Relaxed structures from a DFT study of interstitial As at the Σ13 (510)[001] symmetric tilt grain boundary in diamond-cubic Si

They can include metastable forms and reference structures, such as a clean host or a free molecule. Learned potentials proposed many of the starting structures, and made any amorphous part.

A periodic cell (AsSi216), relaxed in r2SCAN:
217
Lattice="16.3327 0 0 0 16.3327 0 0 0 16.3327" pbc="T T T"
Si 10.877 2.724 0
Si 8.17 5.451 0
Si 13.587 5.468 0.006
Si 5.45 8.169 0
Si 10.88 8.17 0
Si 16.33 8.169 -0.001
Si 2.724 10.878 0
Si 8.168 10.88 0
Si 5.467 13.589 0.004
Si 8.17 16.33 -0.002
As 0.682 0.676 0.682
Si 4.139 1.37 1.372
Si 9.522 1.361 1.363
Si 14.795 1.393 1.393
Si 1.367 4.136 1.369
Si 6.817 4.095 1.366
Si 12.224 4.103 1.357
Si 4.093 6.814 1.365
Si 9.523 6.812 1.361
Si 14.967 6.813 1.361
Si 1.361 9.522 1.363
Si 6.811 9.521 1.361
Si 12.241 9.522 1.362
Si 4.104 12.224 1.355
Si 9.521 12.24 1.361
Si 14.958 12.221 1.363
Si 1.396 14.798 1.395
Si 6.814 14.968 1.361
Si 12.221 14.957 1.363
Si 10.878 -0.001 2.725
Si 2.697 2.696 2.698
Si 8.168 2.724 2.726
Si 5.437 5.437 2.724
Si 10.876 5.457 2.728
Si 16.329 5.469 2.734
Si 2.724 8.167 2.725
Si 8.16 8.16 2.725
Si 13.605 8.169 2.723
Si -0.001 10.878 2.725
Si 5.458 10.877 2.728
Si 10.877 10.877 2.723
Si 8.169 13.605 2.723
Si 13.584 13.583 2.709
Si 5.47 16.329 2.736
Si 13.55 2.791 2.794
Si 2.791 13.547 2.791
Si 16.298 16.299 2.899
Si 1.37 1.37 4.14
Si 6.816 1.363 4.096
Si 12.225 1.355 4.104
Si 4.065 4.066 4.066
Si 9.524 4.085 4.087
Si 14.983 4.108 4.109
Si 1.364 6.814 4.095
Si 6.799 6.799 4.084
Si 12.248 6.808 4.087
Si 4.085 9.526 4.086
Si 9.52 9.52 4.086
Si 14.969 9.523 4.088
Si 1.354 12.225 4.105
Si 6.809 12.248 4.087
Si 12.234 12.234 4.085
Si 14.899 14.9 4.142
Si 4.106 14.983 4.107
Si 9.523 14.97 4.087
Si 5.437 2.722 5.439
Si 2.723 5.437 5.439
Si 8.162 5.444 5.446
Si 5.444 8.163 5.445
Si 10.885 8.166 5.447
Si 8.166 10.885 5.447
Si 13.606 10.884 5.445
Si 10.883 13.607 5.445
Si 8.17 -0.001 5.452
Si 13.589 0.004 5.467
Si 10.876 2.726 5.459
Si 16.329 2.734 5.472
Si 13.607 5.457 5.459
Si -0.001 8.169 5.452
Si 2.726 10.877 5.459
Si 0.003 13.589 5.468
Si 5.457 13.607 5.458
Si 2.734 16.329 5.471
Si 4.094 1.363 6.817
Si 9.522 1.36 6.814
Si 14.968 1.36 6.815
Si 1.364 4.094 6.818
Si 6.799 4.082 6.8
Si 12.248 4.085 6.81
Si 4.082 6.799 6.8
Si 9.524 6.804 6.805
Si 14.97 6.814 6.816
Si 1.36 9.521 6.812
Si 6.804 9.524 6.806
Si 12.245 9.526 6.808
Si 4.085 12.248 6.81
Si 9.526 12.246 6.808
Si 14.964 12.235 6.817
Si 1.36 14.968 6.815
Si 6.814 14.971 6.815
Si 12.234 14.966 6.817
Si 5.451 -0.001 8.171
Si 10.88 -0.001 8.171
Si 2.725 2.724 8.169
Si 8.16 2.724 8.162
Si 13.605 2.722 8.17
Si 5.444 5.444 8.164
Si 10.885 5.445 8.167
Si -0.001 5.451 8.171
Si 2.724 8.16 8.162
Si 8.165 8.165 8.167
Si 13.607 8.171 8.173
Si -0.001 10.88 8.169
Si 5.446 10.885 8.167
Si 10.887 10.887 8.169
Si 2.722 13.605 8.17
Si 8.171 13.607 8.172
Si 13.606 13.607 8.168
Si 16.33 16.33 8.171
Si 1.361 1.361 9.523
Si 6.812 1.36 9.523
Si 12.241 1.36 9.524
Si 4.086 4.085 9.526
Si 9.52 4.084 9.522
Si 14.97 4.086 9.524
Si 1.36 6.812 9.525
Si 6.804 6.804 9.525
Si 12.245 6.806 9.527
Si 4.085 9.52 9.522
Si 9.526 9.526 9.527
Si 14.968 9.531 9.532
Si 1.36 12.24 9.523
Si 6.806 12.246 9.527
Si 12.247 12.248 9.53
Si 4.086 14.97 9.524
Si 9.531 14.968 9.532
Si 14.967 14.968 9.525
Si 2.724 -0.001 10.879
Si 8.17 -0.001 10.881
Si -0.001 2.723 10.879
Si 5.457 2.726 10.878
Si 10.877 2.721 10.879
Si 8.165 5.445 10.886
Si 13.606 5.443 10.884
Si 2.727 5.456 10.878
Si -0.001 8.17 10.882
Si 5.446 8.166 10.886
Si 10.887 8.167 10.889
Si 2.721 10.877 10.878
Si 8.167 10.887 10.889
Si 13.609 10.893 10.894
Si 5.444 13.607 10.885
Si 10.892 13.609 10.894
Si 16.327 13.597 10.876
Si 13.598 16.328 10.878
Si 4.103 1.354 12.227
Si 9.522 1.36 12.242
Si 14.957 1.363 12.224
Si 1.355 4.102 12.226
Si 6.808 4.085 12.25
Si 12.235 4.084 12.236
Si 4.085 6.808 12.25
Si 9.526 6.806 12.247
Si 14.965 6.815 12.235
Si 1.36 9.522 12.242
Si 6.806 9.526 12.247
Si 12.247 9.529 12.249
Si 4.084 12.234 12.235
Si 9.529 12.248 12.249
Si 1.362 14.957 12.222
Si 6.816 14.965 12.236
Si 14.969 12.254 12.255
Si 12.254 14.969 12.256
Si 5.466 0.004 13.59
Si 8.169 2.721 13.607
Si 13.586 2.709 13.587
Si 2.793 2.79 13.553
Si 10.883 5.443 13.607
Si 0.005 5.467 13.589
Si 5.457 5.457 13.609
Si 2.722 8.168 13.607
Si 8.171 8.171 13.608
Si 13.606 8.166 13.608
Si 5.443 10.884 13.608
Si 10.892 10.893 13.61
Si 16.327 10.877 13.599
Si 2.708 13.583 13.585
Si 8.167 13.607 13.607
Si 13.626 13.625 13.628
Si 10.876 16.328 13.599
Si 16.321 16.322 13.555
Si 1.391 1.394 14.796
Si 14.901 4.145 14.903
Si 4.14 14.899 14.9
Si 6.814 1.36 14.969
Si 12.222 1.363 14.959
Si 4.108 4.108 14.985
Si 9.523 4.086 14.971
Si 1.36 6.813 14.969
Si 6.814 6.814 14.972
Si 12.233 6.815 14.966
Si 4.086 9.523 14.971
Si 9.531 9.531 14.969
Si 14.967 9.524 14.969
Si 1.362 12.221 14.96
Si 6.816 12.235 14.966
Si 12.254 12.254 14.97
Si 9.524 14.968 14.968
Si 14.994 14.994 14.996
Si 5.471 2.734 16.331
Si 16.293 2.889 16.298
Si 2.733 5.469 16.331
Si 13.598 10.877 16.329
Si 10.875 13.597 16.328
Si 16.322 13.553 16.324
Si 2.899 16.3 16.3
Si 13.554 16.322 16.323

A periodic cell (AsSi216, net moment 1 μB), relaxed in r2SCAN:
217
Lattice="16.3327 0 0 0 16.3327 0 0 0 16.3327" pbc="T T T"
Si 8.166 0.004 -0.001
Si 0.005 2.726 0
Si 5.439 2.719 0.005
Si 10.888 2.726 0
Si 2.685 5.416 0.01
Si 8.16 5.433 0.005
Si 13.615 5.438 0.002
Si 10.909 8.144 0.016
Si 16.327 8.167 0.006
Si 2.713 10.888 0.02
Si 0.002 13.616 0.002
Si 5.46 13.579 0.006
Si 2.724 16.33 0.003
As 7.128 11.234 1.037
Si 9.684 12.384 1.312
Si 4.081 1.355 1.367
Si 9.525 1.365 1.361
Si 14.99 1.387 1.367
Si 1.343 4.069 1.374
Si 6.795 4.079 1.37
Si 12.245 4.086 1.363
Si 4.02 6.756 1.383
Si 9.514 6.796 1.361
Si 14.968 6.802 1.364
Si 1.349 9.524 1.374
Si 12.261 9.529 1.354
Si 4.074 12.222 1.397
Si 14.971 12.257 1.363
Si 1.359 14.975 1.368
Si 6.808 14.964 1.357
Si 12.317 15.055 1.363
Si 6.447 9.181 1.718
Si 10.885 0.008 2.723
Si 16.33 0.004 2.725
Si 2.716 2.714 2.728
Si 8.16 2.719 2.727
Si 13.602 2.724 2.724
Si 5.429 5.431 2.736
Si 10.88 5.443 2.726
Si 16.312 5.432 2.731
Si 2.679 8.146 2.748
Si 13.607 8.164 2.724
Si 10.883 10.888 2.688
Si 16.322 10.891 2.73
Si 2.708 13.606 2.732
Si 8.159 13.579 2.705
Si 13.611 13.625 2.717
Si 5.444 16.321 2.722
Si 8.168 8.081 2.806
Si 5.237 10.811 2.928
Si 1.355 1.359 4.091
Si 6.798 1.355 4.084
Si 12.24 1.366 4.085
Si 4.07 4.074 4.096
Si 9.516 4.083 4.089
Si 14.954 4.08 4.092
Si 1.327 6.787 4.101
Si 6.782 6.756 4.145
Si 12.238 6.81 4.083
Si 9.506 9.547 4.072
Si 14.961 9.529 4.088
Si 6.768 12.222 4.091
Si 1.341 12.251 4.099
Si 12.234 12.257 4.065
Si 4.077 14.966 4.088
Si 9.514 14.968 4.072
Si 14.967 14.978 4.087
Si 3.917 9.475 4.248
Si 13.604 0.006 5.442
Si 5.437 2.714 5.449
Si 10.881 2.725 5.446
Si 16.324 2.722 5.449
Si 13.596 5.447 5.448
Si 10.874 8.18 5.433
Si 13.596 10.897 5.436
Si 10.878 13.616 5.435
Si 2.717 16.33 5.448
Si 8.162 16.33 5.441
Si 2.709 5.439 5.456
Si 8.156 5.416 5.481
Si 5.417 8.146 5.486
Si 16.311 8.165 5.459
Si 2.624 10.899 5.541
Si 8.145 10.888 5.452
Si 5.433 13.606 5.457
Si 16.321 13.619 5.451
Si 4.074 1.359 6.81
Si 9.52 1.361 6.801
Si 14.965 1.363 6.808
Si 1.35 4.08 6.815
Si 6.791 4.069 6.822
Si 12.239 4.086 6.808
Si 4.064 6.787 6.838
Si 9.519 6.813 6.803
Si 14.954 6.803 6.814
Si 6.791 9.524 6.816
Si 12.239 9.534 6.799
Si 4.066 12.251 6.824
Si 9.519 12.254 6.799
Si 14.96 12.254 6.806
Si 1.355 14.974 6.81
Si 6.798 14.975 6.806
Si 12.244 14.974 6.796
Si 1.3 9.519 6.866
Si 5.441 0.004 8.168
Si 10.888 0.005 8.157
Si 16.329 0.005 8.169
Si 2.716 2.722 8.174
Si 8.165 2.726 8.16
Si 13.606 2.728 8.166
Si 5.434 5.432 8.185
Si 16.325 5.448 8.173
Si 10.883 5.455 8.163
Si 2.706 8.165 8.187
Si 8.159 8.167 8.171
Si 13.6 8.175 8.167
Si 5.435 10.891 8.176
Si 10.883 10.895 8.161
Si 16.302 10.899 8.196
Si 2.714 13.619 8.177
Si 8.163 13.616 8.163
Si 13.607 13.621 8.16
Si 1.357 1.363 9.533
Si 6.798 1.387 9.508
Si 12.248 1.365 9.524
Si 4.073 4.08 9.544
Si 9.524 4.088 9.517
Si 14.967 4.086 9.531
Si 1.352 6.803 9.544
Si 6.801 6.802 9.53
Si 12.244 6.811 9.526
Si 4.077 9.529 9.537
Si 9.525 9.532 9.524
Si 14.964 9.528 9.534
Si 1.36 12.254 9.538
Si 6.803 12.257 9.527
Si 12.252 12.257 9.515
Si 4.079 14.978 9.531
Si 9.527 14.982 9.517
Si 14.971 14.975 9.527
Si 8.176 0.051 10.844
Si 2.723 0.006 10.894
Si 13.613 0.008 10.885
Si -0.001 2.728 10.892
Si 5.441 2.724 10.896
Si 10.893 2.739 10.879
Si 2.717 5.447 10.902
Si 8.163 5.438 10.883
Si 13.611 5.456 10.887
Si 5.441 8.164 10.891
Si 10.888 8.174 10.885
Si 16.331 8.175 10.898
Si 2.729 10.898 10.902
Si 8.17 10.899 10.882
Si 13.628 10.904 10.87
Si 0.005 13.621 10.891
Si 5.448 13.625 10.887
Si 10.897 13.623 10.873
Si 9.532 1.384 12.236
Si 12.253 4.094 12.245
Si 9.527 6.796 12.238
Si 6.811 9.529 12.237
Si 12.292 9.533 12.206
Si 9.541 12.263 12.23
Si 14.982 12.257 12.246
Si 12.254 14.981 12.244
Si 6.803 15.055 12.181
Si 4.08 1.367 12.258
Si 14.974 1.365 12.25
Si 1.357 4.086 12.259
Si 6.802 4.086 12.253
Si 4.082 6.81 12.26
Si 14.972 6.811 12.254
Si 1.366 9.534 12.258
Si 4.1 12.258 12.264
Si 1.369 14.974 12.254
Si 10.95 10.89 13.548
Si 8.196 13.734 13.495
Si 0.008 0.005 13.61
Si 5.442 0.008 13.612
Si 10.903 0.033 13.595
Si 2.719 2.725 13.617
Si 8.165 2.726 13.61
Si 13.619 2.739 13.605
Si 5.439 5.443 13.618
Si 10.888 5.446 13.61
Si 0.003 5.455 13.615
Si 8.149 8.144 13.588
Si 2.733 8.18 13.624
Si 13.613 8.174 13.61
Si 0.004 10.895 13.615
Si 5.478 10.888 13.616
Si 2.73 13.616 13.62
Si 13.625 13.623 13.6
Si 9.651 9.428 14.847
Si 6.853 12.383 14.815
Si 1.364 1.361 14.978
Si 6.804 1.365 14.973
Si 12.262 1.384 14.966
Si 4.076 4.083 14.982
Si 9.527 4.084 14.971
Si 14.981 4.088 14.974
Si 1.363 6.813 14.979
Si 6.804 6.796 14.983
Si 12.26 6.796 14.971
Si 4.094 9.547 14.992
Si 14.974 9.532 14.972
Si 1.366 12.254 14.979
Si 12.269 12.263 14.957
Si 4.094 14.968 14.984
Si 9.547 15.016 14.951
Si 14.981 14.982 14.971
Si 8.73 11.297 15.768
Si 13.654 0.051 16.322
Si 5.359 8.081 16.33
Si 13.616 10.899 16.328
Si 11.003 13.734 16.301

A periodic cell (AsSi216, net moment 1 μB), relaxed in r2SCAN:
217
Lattice="16.3327 0 0 0 16.3327 0 0 0 16.3327" pbc="T T T"
Si 0.015 2.687 0.004
Si 10.891 2.723 0.002
Si 13.612 5.437 0.003
Si 5.443 8.166 0
Si 10.893 8.166 0
Si 16.326 8.159 0.004
Si 2.715 10.872 0.005
Si 8.17 10.879 0.002
Si 13.572 10.855 0.009
Si 5.464 13.584 0.016
Si 10.883 13.607 0.006
Si 13.603 16.328 0.02
As 1.681 0.338 1.035
Si 4.237 1.491 1.309
Si 14.965 1.329 1.397
Si 9.527 1.364 1.362
Si 1.363 4.071 1.355
Si 12.247 4.082 1.367
Si 6.872 4.162 1.362
Si 4.08 6.805 1.36
Si 9.545 6.827 1.367
Si 14.969 6.795 1.367
Si 1.35 9.519 1.369
Si 6.8 9.526 1.363
Si 12.231 9.508 1.374
Si 4.069 12.236 1.361
Si 9.523 12.242 1.364
Si 14.908 12.195 1.383
Si 6.816 14.969 1.354
Si 12.238 14.964 1.374
Si 0.999 14.618 1.717
Si 2.713 2.686 2.704
Si 8.166 2.731 2.716
Si 13.597 2.713 2.731
Si -0.001 5.428 2.721
Si 5.44 5.448 2.722
Si 10.885 5.444 2.724
Si 2.715 8.159 2.726
Si 8.157 8.163 2.724
Si 13.604 8.154 2.728
Si 5.434 10.883 2.725
Si 10.868 10.872 2.731
Si 16.317 10.871 2.736
Si 8.162 13.604 2.724
Si 13.567 13.585 2.748
Si 5.436 16.329 2.686
Si 10.878 16.331 2.729
Si 2.722 13.521 2.805
Si 16.126 16.25 2.929
Si 1.325 1.328 4.091
Si 6.788 1.364 4.064
Si 12.23 1.358 4.098
Si 4.069 4.075 4.07
Si 9.522 4.085 4.086
Si 14.966 4.072 4.087
Si 1.353 6.795 4.083
Si 6.795 6.806 4.085
Si 12.243 6.798 4.091
Si 4.071 9.523 4.089
Si 9.509 9.52 4.091
Si 14.957 9.513 4.095
Si 1.337 12.195 4.145
Si 12.215 12.227 4.101
Si 6.793 12.25 4.083
Si 4.06 14.987 4.071
Si 9.516 14.969 4.087
Si 14.806 14.914 4.248
Si 8.151 0.005 5.435
Si 5.432 2.723 5.434
Si 10.876 2.725 5.45
Si 2.717 5.437 5.44
Si 8.159 5.446 5.441
Si 13.605 5.436 5.447
Si 5.436 8.165 5.445
Si 10.879 8.162 5.448
Si 16.325 8.154 5.449
Si 8.15 10.887 5.447
Si 5.429 13.62 5.432
Si 13.512 0.006 5.54
Si 16.321 2.713 5.457
Si 2.711 10.856 5.481
Si 13.597 10.879 5.455
Si 10.866 13.605 5.458
Si 16.305 13.585 5.487
Si 2.701 16.328 5.453
Si 4.074 1.361 6.799
Si 9.515 1.361 6.804
Si 14.954 1.358 6.823
Si 1.353 4.082 6.806
Si 6.799 4.081 6.795
Si 12.243 4.08 6.809
Si 4.075 6.801 6.8
Si 9.519 6.802 6.807
Si 14.962 6.798 6.809
Si 1.346 9.508 6.822
Si 6.794 9.526 6.807
Si 12.238 9.52 6.814
Si 9.509 12.243 6.813
Si 14.952 12.227 6.838
Si 4.074 12.253 6.802
Si 1.346 14.963 6.817
Si 6.794 14.974 6.798
Si 12.188 14.959 6.865
Si 5.438 0.002 8.161
Si 10.857 0.006 8.195
Si 2.718 2.724 8.163
Si 8.162 2.728 8.159
Si 13.602 2.726 8.176
Si 5.444 5.445 8.156
Si 10.884 5.444 8.168
Si 16.328 5.444 8.167
Si 2.72 8.166 8.16
Si 8.161 8.168 8.166
Si 13.604 8.162 8.173
Si 5.438 10.895 8.162
Si 10.88 10.887 8.172
Si 16.322 10.871 8.185
Si 2.715 13.607 8.171
Si 8.155 13.615 8.166
Si 13.594 13.605 8.187
Si 16.323 16.331 8.175
Si 1.358 1.365 9.526
Si 6.807 1.364 9.515
Si 12.247 1.361 9.537
Si 4.083 4.09 9.516
Si 9.526 4.082 9.526
Si 14.966 4.085 9.53
Si 1.353 6.827 9.508
Si 6.803 6.805 9.523
Si 12.245 6.803 9.532
Si 4.08 9.528 9.517
Si 9.521 9.526 9.531
Si 14.961 9.519 9.543
Si 1.356 12.242 9.53
Si 12.239 12.243 9.543
Si 6.799 12.251 9.526
Si 4.081 14.972 9.524
Si 9.518 14.968 9.534
Si 14.965 14.969 9.537
Si 2.731 5.491 10.843
Si 2.726 0.006 10.882
Si 8.183 0.012 10.87
Si 13.616 0.005 10.901
Si 0.003 2.732 10.886
Si 5.453 2.731 10.872
Si 10.893 2.728 10.89
Si 8.168 5.448 10.884
Si 13.611 5.446 10.893
Si 5.449 8.179 10.878
Si 10.886 8.168 10.891
Si 16.328 8.164 10.895
Si 2.719 10.878 10.883
Si 8.165 10.896 10.887
Si 13.604 10.886 10.902
Si 5.443 13.614 10.886
Si 10.886 13.615 10.898
Si 16.329 13.604 10.89
Si 4.096 1.371 12.228
Si 9.538 1.364 12.246
Si 6.809 4.089 12.244
Si 1.357 4.163 12.18
Si 4.087 6.824 12.235
Si 9.529 6.805 12.25
Si 6.808 9.534 12.245
Si 4.082 12.236 12.238
Si 1.366 14.969 12.236
Si 6.846 14.973 12.207
Si 14.987 1.365 12.263
Si 12.256 4.081 12.253
Si 14.967 6.807 12.257
Si 1.357 9.526 12.252
Si 12.245 9.526 12.258
Si 14.97 12.25 12.259
Si 9.527 12.251 12.254
Si 12.254 14.974 12.258
Si 5.504 -0.001 13.549
Si 2.752 2.843 13.493
Si 10.892 0.002 13.615
Si 8.18 2.73 13.6
Si 13.618 2.723 13.619
Si 10.896 5.445 13.609
Si 16.33 5.449 13.611
Si 5.459 5.474 13.594
Si 2.72 8.166 13.609
Si 8.174 8.178 13.604
Si 13.607 8.165 13.616
Si 5.443 10.886 13.61
Si 10.89 10.895 13.614
Si 16.327 10.882 13.617
Si 2.704 13.584 13.588
Si 8.167 13.614 13.61
Si 13.62 13.62 13.623
Si 0.032 16.329 13.614
Si 1.407 1.493 14.811
Si 4.204 14.869 14.848
Si 4.102 4.123 14.95
Si 6.824 1.371 14.957
Si 12.255 1.36 14.979
Si 9.537 4.089 14.971
Si 14.981 4.076 14.983
Si 1.359 6.806 14.972
Si 6.817 6.824 14.966
Si 12.252 6.801 14.978
Si 4.082 9.524 14.971
Si 9.536 9.528 14.974
Si 14.963 9.523 14.981
Si 1.359 12.236 14.983
Si 6.815 12.236 14.971
Si 12.25 12.253 14.979
Si 9.53 14.972 14.972
Si 14.982 14.987 14.99
Si 3.282 0.406 15.766
Si 8.171 0.006 16.327
Si 5.558 2.842 16.3
Si 2.722 5.445 16.33
Si 8.209 5.491 16.322
Si 16.246 13.519 16.328

A periodic cell (AsSi216, net moment 1 μB), relaxed in r2SCAN:
217
Lattice="16.3327 0 0 0 16.3327 0 0 0 16.3327" pbc="T T T"
Si 2.729 0.017 0.013
Si 8.165 0.015 0.009
Si 13.607 0.004 0.005
Si 10.89 2.727 0.001
Si 16.325 2.724 0.006
Si 5.438 2.763 0.004
Si 13.608 5.449 -0.001
Si 16.328 8.173 -0.001
Si 2.723 10.897 -0.002
Si 0.004 13.62 0.003
Si 5.444 13.622 0.004
Si 6.934 4.138 1.203
Si 3.977 6.936 1.235
Si 9.565 6.831 1.34
Si 6.812 9.553 1.346
Si 4.097 1.379 1.381
Si 9.518 1.378 1.372
Si 14.965 1.361 1.37
Si 1.346 4.089 1.372
Si 12.247 4.089 1.362
Si 14.966 6.812 1.359
Si 1.345 9.545 1.359
Si 12.266 9.546 1.355
Si 4.081 12.259 1.361
Si 9.531 12.266 1.359
Si 14.97 12.265 1.362
Si 1.362 14.98 1.368
Si 6.803 14.984 1.368
Si 12.243 14.982 1.367
Si 5.846 6.015 2.155
Si 10.879 0.009 2.725
Si 2.631 2.645 2.719
Si 8.128 2.745 2.728
Si 13.601 2.723 2.727
Si 16.314 5.445 2.726
Si 10.887 5.451 2.72
Si 2.693 8.194 2.737
Si 13.608 8.172 2.722
Si 8.282 8.286 2.69
Si 5.447 10.9 2.716
Si 10.933 10.939 2.711
Si 16.32 10.899 2.723
Si 2.716 13.612 2.727
Si 8.165 13.619 2.724
Si 13.608 13.623 2.722
Si 5.438 16.331 2.741
Si 16.298 16.302 2.731
As 5.783 4.414 3.76
Si 6.932 6.967 4.034
Si 1.305 1.305 4.105
Si 6.771 1.358 4.119
Si 12.238 1.366 4.089
Si 9.514 4.093 4.079
Si 14.961 4.08 4.091
Si 1.345 6.799 4.082
Si 12.247 6.81 4.082
Si 4.078 9.546 4.076
Si 14.968 9.53 4.085
Si 9.604 9.601 4.084
Si 1.351 12.252 4.086
Si 6.806 12.255 4.084
Si 12.269 12.274 4.088
Si 4.073 14.966 4.096
Si 9.524 14.976 4.089
Si 14.951 14.961 4.096
Si 3.73 3.732 4.441
Si 13.596 0 5.45
Si 10.87 2.728 5.443
Si 8.129 5.443 5.427
Si 13.601 5.445 5.448
Si 5.437 8.167 5.409
Si 10.89 8.17 5.444
Si 16.325 8.165 5.447
Si 2.713 10.892 5.445
Si 8.174 10.895 5.438
Si 13.605 10.887 5.446
Si 10.886 13.615 5.446
Si 16.313 2.714 5.457
Si 2.629 5.453 5.528
Si 5.44 13.607 5.451
Si 16.314 13.597 5.452
Si 2.695 16.296 5.47
Si 8.155 16.325 5.454
Si 5.361 2.521 5.65
Si 9.515 1.362 6.81
Si 14.956 1.354 6.817
Si 6.772 4.053 6.814
Si 12.238 4.082 6.806
Si 4.096 6.791 6.793
Si 9.518 6.799 6.793
Si 14.965 6.801 6.811
Si 1.359 9.523 6.804
Si 6.806 9.518 6.787
Si 12.248 9.525 6.807
Si 4.078 12.245 6.809
Si 14.961 12.239 6.813
Si 9.527 12.251 6.808
Si 1.336 14.945 6.823
Si 6.8 14.959 6.821
Si 12.241 14.972 6.813
Si 1.304 4.067 6.867
Si 4.024 1.202 6.969
Si 10.879 0.002 8.169
Si 2.695 2.701 8.208
Si 8.156 2.717 8.179
Si 13.596 2.721 8.171
Si 5.437 5.43 8.173
Si 10.879 5.446 8.163
Si 16.298 5.44 8.202
Si 2.729 8.159 8.154
Si 8.165 8.162 8.156
Si 13.607 8.166 8.167
Si 5.447 10.881 8.158
Si 10.888 10.888 8.163
Si 16.328 10.88 8.169
Si 2.715 13.595 8.18
Si 8.168 13.605 8.172
Si 13.604 13.609 8.17
Si 16.321 16.327 8.177
Si 5.448 16.241 8.262
Si 6.8 1.35 9.545
Si 12.241 1.358 9.532
Si 4.073 4.075 9.538
Si 9.524 4.082 9.528
Si 14.951 4.076 9.543
Si 1.362 6.803 9.524
Si 6.803 6.803 9.52
Si 12.243 6.805 9.522
Si 4.083 9.524 9.521
Si 9.523 9.529 9.518
Si 14.968 9.524 9.529
Si 1.352 12.239 9.535
Si 6.803 12.245 9.527
Si 12.244 12.249 9.529
Si 9.523 14.972 9.531
Si 14.962 14.968 9.536
Si 1.336 1.349 9.559
Si 4.068 14.917 9.587
Si 8.168 -0.001 10.899
Si 13.604 0.001 10.895
Si 5.44 2.72 10.897
Si 10.887 2.725 10.889
Si 16.314 2.719 10.907
Si 2.716 5.444 10.892
Si 8.165 5.447 10.885
Si 13.608 5.45 10.881
Si 0.004 8.168 10.884
Si 5.444 8.168 10.882
Si 10.887 8.173 10.879
Si 2.724 10.885 10.888
Si 8.17 10.892 10.881
Si 13.61 10.891 10.888
Si 5.447 13.587 10.917
Si 10.887 13.614 10.89
Si 16.329 13.61 10.894
Si 2.715 16.324 10.909
Si 6.806 4.087 12.248
Si 12.269 4.083 12.23
Si 4.081 6.81 12.245
Si 9.531 6.812 12.238
Si 14.97 6.809 12.239
Si 1.36 9.528 12.247
Si 6.806 9.537 12.237
Si 12.247 9.532 12.245
Si 9.524 12.256 12.248
Si 4.078 1.362 12.258
Si 9.527 1.363 12.252
Si 14.961 1.358 12.265
Si 1.351 4.085 12.252
Si 4.077 12.249 12.255
Si 14.968 12.251 12.253
Si 1.352 14.969 12.265
Si 6.803 14.977 12.259
Si 12.245 14.975 12.255
Si 5.447 0.013 13.623
Si 10.888 0.008 13.616
Si 16.328 0.002 13.624
Si 2.713 2.726 13.612
Si 8.174 2.733 13.608
Si 13.605 2.725 13.617
Si 16.32 5.448 13.604
Si 5.448 5.455 13.603
Si 10.933 5.46 13.565
Si 2.723 8.173 13.607
Si 8.172 8.182 13.595
Si 13.62 8.178 13.6
Si 0.005 10.895 13.609
Si 5.453 10.913 13.59
Si 10.889 10.898 13.606
Si 2.724 13.616 13.619
Si 8.17 13.623 13.612
Si 13.61 13.616 13.613
Si 9.605 4.087 14.902
Si 4.082 9.577 14.927
Si 1.359 1.367 14.981
Si 6.807 1.385 14.986
Si 12.248 1.364 14.979
Si 4.078 4.096 14.958
Si 14.968 4.086 14.974
Si 1.345 6.812 14.959
Si 6.812 6.826 14.951
Si 12.266 6.816 14.957
Si 9.53 9.538 14.966
Si 14.976 9.538 14.966
Si 1.36 12.257 14.976
Si 6.806 12.267 14.967
Si 12.247 12.259 14.972
Si 4.083 14.984 14.98
Si 9.523 14.986 14.975
Si 14.968 14.975 14.98
Si 8.284 5.481 16.216
Si 2.693 5.434 16.309
Si 5.439 8.235 16.269
Si 10.915 8.188 16.316
Si 8.172 10.909 16.322
Si 13.62 10.904 16.326
Si 10.887 13.625 16.331
